Relaxed structures from a DFT study of these cases:
- a 2-atom Sn cluster on bare Si(100), with buckled dimers (p(2×2))
- a single Sn adatom on bare Si(100), with buckled dimers (p(2×2))
- a 3-atom Sn cluster on bare Si(100), with buckled dimers (p(2×2))
- a 4-atom Sn cluster on bare Si(100), with buckled dimers (p(2×2))
- a 5-atom Sn cluster on bare Si(100), with buckled dimers (p(2×2))
- a 6-atom Sn cluster on bare Si(100), with buckled dimers (p(2×2))

They can include metastable forms and reference structures, such as a clean host or a free molecule. Learned potentials proposed many of the starting structures, and made any amorphous part.

A slab (H16Si56Sn3), relaxed in PBEsol with the first 32 atoms held:
75
Lattice="10.8715 0 0 0 10.8715 0 0 0 27.7" pbc="T T F"
H 0.814 0.798 2.007
H 6.227 0.815 2
H 1.92 1.904 2.007
H 7.338 1.927 2
H 3.515 3.532 2.007
H 8.969 3.509 2
H 4.622 4.638 2.007
H 10.08 4.621 2
H 6.25 6.233 2.007
H 0.791 6.251 2
H 7.356 7.34 2.007
H 1.903 7.362 2
H 3.533 8.945 2
H 8.951 8.968 2.007
H 4.644 10.056 2
H 10.057 10.074 2.007
Si 0 0 2.928
Si 5.436 0 2.928
Si 2.718 2.718 2.928
Si 8.154 2.718 2.928
Si 0 5.436 2.928
Si 5.436 5.436 2.928
Si 2.718 8.154 2.928
Si 8.154 8.154 2.928
Si 4.077 1.359 4.287
Si 9.513 1.359 4.287
Si 1.359 4.077 4.287
Si 6.795 4.077 4.287
Si 4.077 6.795 4.287
Si 9.513 6.795 4.287
Si 1.359 9.513 4.287
Si 6.795 9.513 4.287
Si 8.131 0.04 5.633
Si 10.835 2.74 5.641
Si 8.165 5.421 5.631
Si 0.04 8.114 5.641
Si 5.381 8.198 5.631
Si 2.735 10.855 5.636
Si 5.478 2.68 5.653
Si 2.728 5.436 5.652
Si 1.351 1.356 6.912
Si 6.745 6.791 6.873
Si 9.527 9.529 6.872
Si 4.121 4.065 6.951
Si 6.811 1.353 7.113
Si 9.486 4.076 7.065
Si 1.393 6.778 7.076
Si 4.057 9.533 7.089
Si 8.086 8.216 8.111
Si 2.707 2.715 8.241
Si 0.001 10.856 8.242
Si 5.476 5.436 8.294
Si 0.024 5.4 8.429
Si 8.152 2.746 8.517
Si 2.747 8.127 8.492
Si 5.429 10.867 8.498
Si 9.366 6.855 9.471
Si 9.692 1.382 9.708
Si 6.753 9.305 9.715
Si 4.093 1.512 9.76
Si 1.345 3.927 9.765
Si 6.682 4.106 9.835
Si 4.263 6.826 9.791
Si 1.282 9.514 9.759
Si 3.435 4.75 10.421
Si 2.011 0.749 10.46
Si 8.627 10.389 10.647
Si 7.562 6.102 10.78
Si 10.215 8.611 10.793
Si 0.416 2.273 11.229
Si 4.972 3.178 11.207
Si 5.876 7.765 11.301
Sn 9.049 6.987 12.811
Sn 9.325 9.981 13.113
Sn 9.357 8.202 15.323

A slab (H16Si56Sn3), relaxed in rev-vdW-DF2 with the first 32 atoms held:
75
Lattice="10.8715 0 0 0 10.8715 0 0 0 27.7" pbc="T T F"
H 0.814 0.798 2.007
H 6.227 0.815 2
H 1.92 1.904 2.007
H 7.338 1.927 2
H 3.515 3.532 2.007
H 8.969 3.509 2
H 4.622 4.638 2.007
H 10.08 4.621 2
H 6.25 6.233 2.007
H 0.791 6.251 2
H 7.356 7.34 2.007
H 1.903 7.362 2
H 3.533 8.945 2
H 8.951 8.968 2.007
H 4.644 10.056 2
H 10.057 10.074 2.007
Si 0 0 2.928
Si 5.436 0 2.928
Si 2.718 2.718 2.928
Si 8.154 2.718 2.928
Si 0 5.436 2.928
Si 5.436 5.436 2.928
Si 2.718 8.154 2.928
Si 8.154 8.154 2.928
Si 4.077 1.359 4.287
Si 9.513 1.359 4.287
Si 1.359 4.077 4.287
Si 6.795 4.077 4.287
Si 4.077 6.795 4.287
Si 9.513 6.795 4.287
Si 1.359 9.513 4.287
Si 6.795 9.513 4.287
Si 8.134 0.039 5.649
Si 8.165 5.42 5.645
Si 5.382 8.195 5.643
Si 5.475 2.683 5.667
Si 10.837 2.739 5.655
Si 2.727 5.438 5.665
Si 0.036 8.118 5.654
Si 2.733 10.857 5.651
Si 1.352 1.358 6.94
Si 6.747 6.792 6.897
Si 9.525 9.528 6.904
Si 4.118 4.066 6.977
Si 6.811 1.356 7.136
Si 9.489 4.074 7.092
Si 1.389 6.78 7.098
Si 4.06 9.533 7.111
Si 8.083 8.211 8.15
Si 2.706 2.717 8.282
Si 5.48 5.432 8.327
Si 0.001 10.859 8.28
Si 0.018 5.408 8.469
Si 2.747 8.128 8.526
Si 5.43 10.869 8.537
Si 8.156 2.742 8.558
Si 9.362 6.864 9.528
Si 9.683 1.367 9.772
Si 4.089 1.509 9.817
Si 1.347 3.939 9.818
Si 4.259 6.82 9.833
Si 6.754 9.307 9.768
Si 1.288 9.517 9.813
Si 6.697 4.117 9.888
Si 3.425 4.759 10.532
Si 2.02 0.739 10.577
Si 8.625 10.376 10.741
Si 7.589 6.1 10.878
Si 10.243 8.59 10.877
Si 0.4 2.295 11.303
Si 4.995 3.169 11.284
Si 5.854 7.776 11.372
Sn 9.194 6.895 12.92
Sn 9.306 9.95 13.238
Sn 9.418 8.139 15.463

A slab (H16Si56Sn4, net moment 2 μB), relaxed in r2SCAN+rVV10 with the first 32 atoms held:
76
Lattice="10.8715 0 0 0 10.8715 0 0 0 27.7" pbc="T T F"
H 0.814 0.798 2.007
H 6.227 0.815 2
H 1.92 1.904 2.007
H 7.338 1.927 2
H 3.515 3.532 2.007
H 8.969 3.509 2
H 4.622 4.638 2.007
H 10.08 4.621 2
H 6.25 6.233 2.007
H 0.791 6.251 2
H 7.356 7.34 2.007
H 1.903 7.362 2
H 3.533 8.945 2
H 8.951 8.968 2.007
H 4.644 10.056 2
H 10.057 10.074 2.007
Si 0 0 2.928
Si 5.436 0 2.928
Si 2.718 2.718 2.928
Si 8.154 2.718 2.928
Si 0 5.436 2.928
Si 5.436 5.436 2.928
Si 2.718 8.154 2.928
Si 8.154 8.154 2.928
Si 4.077 1.359 4.287
Si 9.513 1.359 4.287
Si 1.359 4.077 4.287
Si 6.795 4.077 4.287
Si 4.077 6.795 4.287
Si 9.513 6.795 4.287
Si 1.359 9.513 4.287
Si 6.795 9.513 4.287
Si 8.134 0.037 5.647
Si 2.723 5.446 5.644
Si 8.169 5.408 5.632
Si 0.012 8.15 5.645
Si 5.392 8.184 5.635
Si 2.735 10.856 5.637
Si 5.478 2.681 5.658
Si 10.848 2.724 5.65
Si 1.347 1.327 6.941
Si 4.118 4.076 6.945
Si 6.778 6.796 6.885
Si 9.512 9.548 6.935
Si 1.377 6.805 7.037
Si 6.805 1.346 7.126
Si 9.476 4.043 7.066
Si 4.078 9.546 7.077
Si 2.767 2.664 8.208
Si 8.093 8.196 8.166
Si 5.531 5.397 8.271
Si 0.014 10.847 8.326
Si 10.839 5.455 8.36
Si 2.708 8.192 8.444
Si 5.448 10.851 8.534
Si 8.15 2.7 8.556
Si 1.353 3.964 9.542
Si 9.405 6.891 9.532
Si 4.245 6.835 9.604
Si 9.582 1.261 9.822
Si 4.01 1.421 9.776
Si 6.858 9.385 9.795
Si 1.27 9.501 9.826
Si 6.79 4.179 9.869
Si 3.247 4.94 10.638
Si 2.205 0.489 10.929
Si 8.734 10.224 10.941
Si 0.552 2.215 10.965
Si 4.88 3.269 10.974
Si 7.888 5.93 11.034
Si 10.374 8.437 11.012
Si 6.068 7.53 11.057
Sn 1.003 4.383 12.397
Sn 3.813 7.238 12.399
Sn 9.811 6.553 12.988
Sn 3.89 4.322 13.266

A slab (H16Si56Sn4), relaxed in r2SCAN+rVV10 with the first 32 atoms held:
76
Lattice="10.8715 0 0 0 10.8715 0 0 0 27.7" pbc="T T F"
H 0.814 0.798 2.007
H 6.227 0.815 2
H 1.92 1.904 2.007
H 7.338 1.927 2
H 3.515 3.532 2.007
H 8.969 3.509 2
H 4.622 4.638 2.007
H 10.08 4.621 2
H 6.25 6.233 2.007
H 0.791 6.251 2
H 7.356 7.34 2.007
H 1.903 7.362 2
H 3.533 8.945 2
H 8.951 8.968 2.007
H 4.644 10.056 2
H 10.057 10.074 2.007
Si 0 0 2.928
Si 5.436 0 2.928
Si 2.718 2.718 2.928
Si 8.154 2.718 2.928
Si 0 5.436 2.928
Si 5.436 5.436 2.928
Si 2.718 8.154 2.928
Si 8.154 8.154 2.928
Si 4.077 1.359 4.287
Si 9.513 1.359 4.287
Si 1.359 4.077 4.287
Si 6.795 4.077 4.287
Si 4.077 6.795 4.287
Si 9.513 6.795 4.287
Si 1.359 9.513 4.287
Si 6.795 9.513 4.287
Si 10.849 2.725 5.643
Si 2.719 5.449 5.645
Si 8.169 5.411 5.629
Si 0.009 8.15 5.646
Si 5.395 8.188 5.636
Si 2.737 10.856 5.634
Si 8.129 0.032 5.654
Si 5.479 2.681 5.658
Si 1.348 1.332 6.93
Si 4.103 4.066 6.94
Si 6.782 6.795 6.889
Si 9.515 9.546 6.948
Si 1.379 6.815 7.042
Si 6.796 1.343 7.131
Si 9.476 4.044 7.055
Si 4.083 9.549 7.077
Si 2.78 2.64 8.213
Si 8.076 8.208 8.192
Si 5.512 5.396 8.253
Si 0.024 10.85 8.313
Si 10.857 5.434 8.354
Si 2.698 8.216 8.448
Si 5.414 0.008 8.549
Si 8.163 2.697 8.542
Si 1.366 3.944 9.537
Si 9.417 6.862 9.536
Si 4.236 6.842 9.588
Si 9.615 1.284 9.811
Si 3.907 1.361 9.823
Si 6.753 4.139 9.832
Si 6.832 9.409 9.799
Si 1.37 9.639 9.828
Si 3.253 4.937 10.626
Si 0.668 2.097 10.916
Si 4.852 3.225 10.938
Si 10.395 8.561 10.855
Si 8.724 10.264 10.899
Si 7.784 5.938 10.957
Si 6.013 7.57 11.057
Si 2.335 0.382 11.31
Sn 1.018 4.263 12.367
Sn 3.759 7.214 12.407
Sn 9.873 6.54 12.633
Sn 3.911 4.295 13.245

A slab (H16Si56Sn4), relaxed in r2SCAN+rVV10 with the first 32 atoms held:
76
Lattice="10.8715 0 0 0 10.8715 0 0 0 27.7" pbc="T T F"
H 0.814 0.798 2.007
H 6.227 0.815 2
H 1.92 1.904 2.007
H 7.338 1.927 2
H 3.515 3.532 2.007
H 8.969 3.509 2
H 4.622 4.638 2.007
H 10.08 4.621 2
H 6.25 6.233 2.007
H 0.791 6.251 2
H 7.356 7.34 2.007
H 1.903 7.362 2
H 3.533 8.945 2
H 8.951 8.968 2.007
H 4.644 10.056 2
H 10.057 10.074 2.007
Si 0 0 2.928
Si 5.436 0 2.928
Si 2.718 2.718 2.928
Si 8.154 2.718 2.928
Si 0 5.436 2.928
Si 5.436 5.436 2.928
Si 2.718 8.154 2.928
Si 8.154 8.154 2.928
Si 4.077 1.359 4.287
Si 9.513 1.359 4.287
Si 1.359 4.077 4.287
Si 6.795 4.077 4.287
Si 4.077 6.795 4.287
Si 9.513 6.795 4.287
Si 1.359 9.513 4.287
Si 6.795 9.513 4.287
Si 5.449 2.67 5.636
Si 8.197 5.427 5.638
Si 2.669 5.46 5.628
Si 5.405 8.206 5.631
Si 8.144 10.864 5.646
Si 0.003 2.736 5.653
Si 0.016 8.122 5.659
Si 2.747 10.862 5.662
Si 4.017 4.036 6.867
Si 6.829 6.858 6.868
Si 1.386 1.377 6.974
Si 9.495 9.48 6.969
Si 6.778 1.303 7.062
Si 9.568 4.107 7.074
Si 1.356 6.786 7.1
Si 4.079 9.521 7.106
Si 5.412 5.457 7.995
Si 0.086 10.782 8.237
Si 2.738 2.733 8.346
Si 8.159 2.711 8.339
Si 8.148 8.119 8.342
Si 2.71 8.157 8.483
Si 0.021 5.453 8.566
Si 5.456 10.835 8.553
Si 6.69 4.183 9.402
Si 4.204 6.67 9.548
Si 9.589 1.292 9.559
Si 4.06 1.429 9.81
Si 9.492 6.909 9.842
Si 1.234 9.482 9.815
Si 1.471 4.044 9.883
Si 6.871 9.407 9.889
Si 7.662 5.748 10.831
Si 2.201 0.465 10.892
Si 0.499 2.146 10.907
Si 5.143 3.249 10.879
Si 5.936 7.451 10.927
Si 8.856 10.268 10.859
Si 3.42 4.962 10.956
Si 10.489 8.538 11.288
Sn 9.182 1.623 12.372
Sn 7.131 3.809 12.687
Sn 4.793 6.121 12.974
Sn 6.061 4.758 15.196

A slab (H16Si56Sn4, net moment 2 μB), relaxed in PBEsol with the first 32 atoms held:
76
Lattice="10.8715 0 0 0 10.8715 0 0 0 27.7" pbc="T T F"
H 0.814 0.798 2.007
H 6.227 0.815 2
H 1.92 1.904 2.007
H 7.338 1.927 2
H 3.515 3.532 2.007
H 8.969 3.509 2
H 4.622 4.638 2.007
H 10.08 4.621 2
H 6.25 6.233 2.007
H 0.791 6.251 2
H 7.356 7.34 2.007
H 1.903 7.362 2
H 3.533 8.945 2
H 8.951 8.968 2.007
H 4.644 10.056 2
H 10.057 10.074 2.007
Si 0 0 2.928
Si 5.436 0 2.928
Si 2.718 2.718 2.928
Si 8.154 2.718 2.928
Si 0 5.436 2.928
Si 5.436 5.436 2.928
Si 2.718 8.154 2.928
Si 8.154 8.154 2.928
Si 4.077 1.359 4.287
Si 9.513 1.359 4.287
Si 1.359 4.077 4.287
Si 6.795 4.077 4.287
Si 4.077 6.795 4.287
Si 9.513 6.795 4.287
Si 1.359 9.513 4.287
Si 6.795 9.513 4.287
Si 8.133 0.04 5.643
Si 10.85 2.721 5.648
Si 2.723 5.445 5.639
Si 8.171 5.406 5.627
Si 0.008 8.153 5.641
Si 5.391 8.185 5.631
Si 2.736 10.857 5.631
Si 5.478 2.68 5.658
Si 1.346 1.321 6.94
Si 4.117 4.079 6.944
Si 6.779 6.794 6.876
Si 9.514 9.556 6.932
Si 1.377 6.807 7.022
Si 6.805 1.345 7.12
Si 9.473 4.037 7.056
Si 4.081 9.55 7.066
Si 2.772 2.658 8.202
Si 8.089 8.201 8.154
Si 5.538 5.394 8.267
Si 10.835 5.457 8.335
Si 0.018 10.846 8.331
Si 2.704 8.197 8.42
Si 8.151 2.698 8.546
Si 5.453 10.845 8.522
Si 1.337 3.961 9.514
Si 9.406 6.889 9.51
Si 4.253 6.855 9.575
Si 9.576 1.258 9.813
Si 4.014 1.41 9.76
Si 6.858 9.379 9.784
Si 1.274 9.488 9.817
Si 6.797 4.178 9.857
Si 3.26 4.93 10.56
Si 2.2 0.485 10.9
Si 0.557 2.204 10.936
Si 4.883 3.266 10.942
Si 8.743 10.212 10.912
Si 7.891 5.931 11.017
Si 6.076 7.52 11.042
Si 10.373 8.436 10.989
Sn 1.02 4.39 12.348
Sn 3.792 7.22 12.341
Sn 9.816 6.54 12.937
Sn 3.893 4.322 13.223

A slab (H16Si56Sn4, net moment 2 μB), relaxed in rev-vdW-DF2 with the first 32 atoms held:
76
Lattice="10.8715 0 0 0 10.8715 0 0 0 27.7" pbc="T T F"
H 0.814 0.798 2.007
H 6.227 0.815 2
H 1.92 1.904 2.007
H 7.338 1.927 2
H 3.515 3.532 2.007
H 8.969 3.509 2
H 4.622 4.638 2.007
H 10.08 4.621 2
H 6.25 6.233 2.007
H 0.791 6.251 2
H 7.356 7.34 2.007
H 1.903 7.362 2
H 3.533 8.945 2
H 8.951 8.968 2.007
H 4.644 10.056 2
H 10.057 10.074 2.007
Si 0 0 2.928
Si 5.436 0 2.928
Si 2.718 2.718 2.928
Si 8.154 2.718 2.928
Si 0 5.436 2.928
Si 5.436 5.436 2.928
Si 2.718 8.154 2.928
Si 8.154 8.154 2.928
Si 4.077 1.359 4.287
Si 9.513 1.359 4.287
Si 1.359 4.077 4.287
Si 6.795 4.077 4.287
Si 4.077 6.795 4.287
Si 9.513 6.795 4.287
Si 1.359 9.513 4.287
Si 6.795 9.513 4.287
Si 8.17 5.408 5.641
Si 5.392 8.184 5.645
Si 2.735 10.856 5.646
Si 8.135 0.037 5.656
Si 5.477 2.682 5.668
Si 10.849 2.722 5.661
Si 2.722 5.446 5.654
Si 0.012 8.15 5.656
Si 6.78 6.797 6.904
Si 1.347 1.324 6.963
Si 4.115 4.077 6.967
Si 9.513 9.549 6.955
Si 6.805 1.346 7.141
Si 9.478 4.043 7.082
Si 1.375 6.802 7.055
Si 4.078 9.546 7.093
Si 2.766 2.663 8.241
Si 8.095 8.196 8.197
Si 5.534 5.395 8.299
Si 10.839 5.453 8.391
Si 0.014 10.846 8.359
Si 2.707 8.19 8.466
Si 8.153 2.701 8.578
Si 5.448 10.851 8.556
Si 1.347 3.958 9.586
Si 4.248 6.839 9.638
Si 9.404 6.887 9.574
Si 4.008 1.413 9.814
Si 6.859 9.39 9.83
Si 9.576 1.261 9.859
Si 6.793 4.176 9.902
Si 1.275 9.495 9.863
Si 3.246 4.94 10.677
Si 2.217 0.469 11
Si 0.552 2.202 11.013
Si 4.891 3.259 11.02
Si 8.723 10.236 11.006
Si 7.885 5.926 11.087
Si 6.064 7.54 11.108
Si 10.373 8.44 11.057
Sn 0.998 4.372 12.485
Sn 3.784 7.273 12.46
Sn 9.791 6.569 13.072
Sn 3.918 4.317 13.343

A slab (H16Si56Sn4), relaxed in PBEsol with the first 32 atoms held:
76
Lattice="10.8715 0 0 0 10.8715 0 0 0 27.7" pbc="T T F"
H 0.814 0.798 2.007
H 6.227 0.815 2
H 1.92 1.904 2.007
H 7.338 1.927 2
H 3.515 3.532 2.007
H 8.969 3.509 2
H 4.622 4.638 2.007
H 10.08 4.621 2
H 6.25 6.233 2.007
H 0.791 6.251 2
H 7.356 7.34 2.007
H 1.903 7.362 2
H 3.533 8.945 2
H 8.951 8.968 2.007
H 4.644 10.056 2
H 10.057 10.074 2.007
Si 0 0 2.928
Si 5.436 0 2.928
Si 2.718 2.718 2.928
Si 8.154 2.718 2.928
Si 0 5.436 2.928
Si 5.436 5.436 2.928
Si 2.718 8.154 2.928
Si 8.154 8.154 2.928
Si 4.077 1.359 4.287
Si 9.513 1.359 4.287
Si 1.359 4.077 4.287
Si 6.795 4.077 4.287
Si 4.077 6.795 4.287
Si 9.513 6.795 4.287
Si 1.359 9.513 4.287
Si 6.795 9.513 4.287
Si 5.449 2.67 5.631
Si 8.198 5.425 5.635
Si 2.666 5.465 5.621
Si 5.401 8.21 5.627
Si 8.145 10.862 5.643
Si 0.005 2.735 5.651
Si 0.014 8.123 5.657
Si 2.745 10.865 5.66
Si 4.008 4.033 6.854
Si 6.834 6.864 6.857
Si 6.774 1.299 7.049
Si 1.392 1.383 6.978
Si 9.494 9.479 6.971
Si 9.573 4.11 7.066
Si 1.354 6.787 7.091
Si 4.076 9.524 7.099
Si 5.405 5.462 7.964
Si 0.091 10.784 8.233
Si 8.155 2.711 8.314
Si 8.143 8.118 8.343
Si 2.744 2.74 8.351
Si 2.703 8.163 8.468
Si 5.455 10.835 8.538
Si 0.023 5.455 8.555
Si 6.687 4.183 9.363
Si 9.573 1.291 9.533
Si 4.198 6.671 9.518
Si 4.064 1.424 9.799
Si 9.508 6.918 9.83
Si 1.232 9.48 9.806
Si 1.47 4.051 9.872
Si 6.868 9.418 9.872
Si 0.524 2.123 10.839
Si 7.662 5.755 10.78
Si 8.859 10.266 10.817
Si 2.207 0.465 10.86
Si 5.144 3.257 10.851
Si 3.429 4.959 10.926
Si 5.947 7.442 10.876
Si 10.483 8.551 11.28
Sn 9.231 1.603 12.355
Sn 7.176 3.803 12.625
Sn 4.842 6.093 12.911
Sn 6.084 4.69 15.117

A slab (H16Si56Sn4), relaxed in rev-vdW-DF2 with the first 32 atoms held:
76
Lattice="10.8715 0 0 0 10.8715 0 0 0 27.7" pbc="T T F"
H 0.814 0.798 2.007
H 6.227 0.815 2
H 1.92 1.904 2.007
H 7.338 1.927 2
H 3.515 3.532 2.007
H 8.969 3.509 2
H 4.622 4.638 2.007
H 10.08 4.621 2
H 6.25 6.233 2.007
H 0.791 6.251 2
H 7.356 7.34 2.007
H 1.903 7.362 2
H 3.533 8.945 2
H 8.951 8.968 2.007
H 4.644 10.056 2
H 10.057 10.074 2.007
Si 0 0 2.928
Si 5.436 0 2.928
Si 2.718 2.718 2.928
Si 8.154 2.718 2.928
Si 0 5.436 2.928
Si 5.436 5.436 2.928
Si 2.718 8.154 2.928
Si 8.154 8.154 2.928
Si 4.077 1.359 4.287
Si 9.513 1.359 4.287
Si 1.359 4.077 4.287
Si 6.795 4.077 4.287
Si 4.077 6.795 4.287
Si 9.513 6.795 4.287
Si 1.359 9.513 4.287
Si 6.795 9.513 4.287
Si 5.456 2.671 5.648
Si 8.184 5.428 5.643
Si 2.684 5.463 5.638
Si 8.142 0.002 5.658
Si 10.861 2.737 5.66
Si 0.01 8.128 5.669
Si 5.408 8.194 5.657
Si 2.745 10.864 5.66
Si 4.038 4.044 6.895
Si 6.826 6.831 6.923
Si 1.372 1.367 6.972
Si 9.497 9.503 6.99
Si 6.777 1.308 7.094
Si 9.525 4.095 7.08
Si 1.366 6.793 7.103
Si 4.086 9.542 7.116
Si 5.435 5.415 8.112
Si 2.739 2.719 8.321
Si 0.115 10.77 8.282
Si 8.147 2.704 8.415
Si 8.141 8.142 8.361
Si 10.866 5.443 8.522
Si 2.688 8.209 8.487
Si 5.439 0.001 8.598
Si 9.585 1.261 9.618
Si 6.69 4.131 9.608
Si 4.162 6.712 9.556
Si 3.934 1.385 9.842
Si 1.38 3.977 9.816
Si 9.574 6.966 9.814
Si 6.843 9.412 9.936
Si 1.318 9.569 9.889
Si 7.732 5.871 10.81
Si 0.679 1.972 10.871
Si 3.21 5.039 10.864
Si 8.873 10.211 10.879
Si 4.943 3.257 11.044
Si 5.912 7.43 10.995
Si 2.384 0.327 11.306
Si 10.57 8.526 11.337
Sn 9.429 1.514 12.438
Sn 7.592 3.849 12.544
Sn 4.562 5.91 12.932
Sn 5.151 3.145 13.837

A slab (H16Si56Sn5), relaxed in r2SCAN+rVV10 with the first 32 atoms held:
77
Lattice="10.8715 0 0 0 10.8715 0 0 0 27.7" pbc="T T F"
H 0.814 0.798 2.007
H 6.227 0.815 2
H 1.92 1.904 2.007
H 7.338 1.927 2
H 3.515 3.532 2.007
H 8.969 3.509 2
H 4.622 4.638 2.007
H 10.08 4.621 2
H 6.25 6.233 2.007
H 0.791 6.251 2
H 7.356 7.34 2.007
H 1.903 7.362 2
H 3.533 8.945 2
H 8.951 8.968 2.007
H 4.644 10.056 2
H 10.057 10.074 2.007
Si 0 0 2.928
Si 5.436 0 2.928
Si 2.718 2.718 2.928
Si 8.154 2.718 2.928
Si 0 5.436 2.928
Si 5.436 5.436 2.928
Si 2.718 8.154 2.928
Si 8.154 8.154 2.928
Si 4.077 1.359 4.287
Si 9.513 1.359 4.287
Si 1.359 4.077 4.287
Si 6.795 4.077 4.287
Si 4.077 6.795 4.287
Si 9.513 6.795 4.287
Si 1.359 9.513 4.287
Si 6.795 9.513 4.287
Si 8.119 0.004 5.645
Si 5.455 2.676 5.649
Si 10.863 2.762 5.645
Si 2.682 5.441 5.646
Si 8.194 5.419 5.643
Si 0.009 8.114 5.643
Si 5.425 8.194 5.641
Si 2.749 10.869 5.639
Si 1.401 1.408 6.917
Si 4.031 4.025 6.922
Si 6.834 6.83 6.907
Si 9.465 9.459 6.921
Si 6.785 1.331 7.095
Si 9.543 4.104 7.096
Si 1.329 6.768 7.085
Si 4.096 9.546 7.074
Si 5.476 5.391 8.085
Si 0.004 10.862 8.072
Si 2.742 2.696 8.375
Si 8.167 2.719 8.418
Si 8.163 8.111 8.359
Si 2.706 8.167 8.383
Si 5.426 -0.001 8.563
Si 0.007 5.444 8.589
Si 4.176 6.696 9.522
Si 9.659 1.289 9.565
Si 6.72 4.167 9.589
Si 1.294 9.652 9.551
Si 6.833 9.397 9.826
Si 4.042 1.428 9.914
Si 1.441 4.001 9.872
Si 9.435 6.844 9.924
Si 3.377 4.925 10.933
Si 8.698 10.402 10.882
Si 2.184 0.389 11.015
Si 0.488 2.129 10.984
Si 5.93 7.494 10.95
Si 10.495 8.752 10.959
Si 5.14 3.234 11.059
Si 7.634 5.749 11.075
Sn 3.603 7.243 12.232
Sn 9.287 1.773 12.599
Sn 7.027 3.852 13.047
Sn 1.669 9.467 13.002
Sn 9.438 9.817 13.431

A slab (H16Si56Sn5), relaxed in r2SCAN+rVV10 with the first 32 atoms held:
77
Lattice="10.8715 0 0 0 10.8715 0 0 0 27.7" pbc="T T F"
H 0.814 0.798 2.007
H 6.227 0.815 2
H 1.92 1.904 2.007
H 7.338 1.927 2
H 3.515 3.532 2.007
H 8.969 3.509 2
H 4.622 4.638 2.007
H 10.08 4.621 2
H 6.25 6.233 2.007
H 0.791 6.251 2
H 7.356 7.34 2.007
H 1.903 7.362 2
H 3.533 8.945 2
H 8.951 8.968 2.007
H 4.644 10.056 2
H 10.057 10.074 2.007
Si 0 0 2.928
Si 5.436 0 2.928
Si 2.718 2.718 2.928
Si 8.154 2.718 2.928
Si 0 5.436 2.928
Si 5.436 5.436 2.928
Si 2.718 8.154 2.928
Si 8.154 8.154 2.928
Si 4.077 1.359 4.287
Si 9.513 1.359 4.287
Si 1.359 4.077 4.287
Si 6.795 4.077 4.287
Si 4.077 6.795 4.287
Si 9.513 6.795 4.287
Si 1.359 9.513 4.287
Si 6.795 9.513 4.287
Si 5.453 2.67 5.632
Si 2.674 5.448 5.632
Si 8.197 5.426 5.64
Si 0.01 8.121 5.65
Si 5.422 8.201 5.64
Si 8.125 0.006 5.651
Si 10.862 2.75 5.654
Si 2.746 10.867 5.654
Si 4.045 4.041 6.873
Si 6.842 6.846 6.89
Si 9.469 9.466 6.947
Si 1.407 1.411 6.957
Si 6.772 1.329 7.085
Si 9.537 4.096 7.092
Si 1.332 6.769 7.084
Si 4.093 9.541 7.092
Si 5.439 5.439 8.027
Si 10.87 0.002 8.14
Si 8.115 2.746 8.408
Si 2.759 2.759 8.355
Si 2.747 8.114 8.406
Si 8.133 8.133 8.373
Si 10.869 5.438 8.573
Si 5.437 10.87 8.574
Si 6.66 4.211 9.544
Si 4.211 6.66 9.543
Si 9.523 1.251 9.583
Si 1.249 9.522 9.58
Si 4.103 1.521 9.874
Si 1.521 4.104 9.873
Si 9.382 6.793 9.89
Si 6.793 9.383 9.889
Si 2.17 0.501 10.813
Si 0.498 2.177 10.819
Si 10.358 8.682 10.954
Si 8.676 10.363 10.956
Si 5.096 3.347 11.073
Si 3.345 5.098 11.073
Si 7.537 5.782 11.054
Si 5.784 7.537 11.052
Sn 9.105 1.647 12.433
Sn 1.652 9.11 12.418
Sn 7.041 3.863 13.008
Sn 3.862 7.046 13.003
Sn 1.162 1.179 13.349

A slab (H16Si56Sn5), relaxed in r2SCAN+rVV10 with the first 32 atoms held:
77
Lattice="10.8715 0 0 0 10.8715 0 0 0 27.7" pbc="T T F"
H 0.814 0.798 2.007
H 6.227 0.815 2
H 1.92 1.904 2.007
H 7.338 1.927 2
H 3.515 3.532 2.007
H 8.969 3.509 2
H 4.622 4.638 2.007
H 10.08 4.621 2
H 6.25 6.233 2.007
H 0.791 6.251 2
H 7.356 7.34 2.007
H 1.903 7.362 2
H 3.533 8.945 2
H 8.951 8.968 2.007
H 4.644 10.056 2
H 10.057 10.074 2.007
Si 0 0 2.928
Si 5.436 0 2.928
Si 2.718 2.718 2.928
Si 8.154 2.718 2.928
Si 0 5.436 2.928
Si 5.436 5.436 2.928
Si 2.718 8.154 2.928
Si 8.154 8.154 2.928
Si 4.077 1.359 4.287
Si 9.513 1.359 4.287
Si 1.359 4.077 4.287
Si 6.795 4.077 4.287
Si 4.077 6.795 4.287
Si 9.513 6.795 4.287
Si 1.359 9.513 4.287
Si 6.795 9.513 4.287
Si 8.145 0.006 5.644
Si 5.456 2.668 5.639
Si 10.845 2.752 5.644
Si 8.188 5.434 5.642
Si 2.687 5.451 5.634
Si 5.408 8.191 5.638
Si 0.023 8.116 5.654
Si 2.744 10.864 5.656
Si 1.356 1.381 6.933
Si 4.052 4.043 6.888
Si 6.821 6.843 6.902
Si 9.497 9.483 6.943
Si 6.789 1.319 7.074
Si 9.538 4.113 7.084
Si 1.361 6.774 7.092
Si 4.08 9.519 7.095
Si 5.458 5.415 8.094
Si 0.055 10.813 8.224
Si 2.668 2.761 8.298
Si 8.137 8.167 8.322
Si 8.145 2.726 8.395
Si 2.725 8.141 8.468
Si 5.463 10.828 8.532
Si 0 5.467 8.551
Si 9.595 1.306 9.588
Si 6.706 4.149 9.593
Si 4.211 6.676 9.574
Si 4.035 1.438 9.712
Si 9.481 6.952 9.787
Si 1.192 9.406 9.799
Si 1.418 4.047 9.876
Si 6.882 9.442 9.908
Si 2.019 0.58 10.49
Si 4.984 3.23 10.905
Si 7.702 5.837 10.874
Si 8.843 10.333 10.942
Si 0.406 2.211 11.004
Si 3.35 4.987 10.96
Si 5.939 7.486 10.954
Si 10.462 8.524 11.315
Sn 8.83 1.763 12.369
Sn 4.851 6.045 12.983
Sn 6.018 2.41 13.193
Sn 8.396 4.682 13.193
Sn 6.156 4.618 15.085
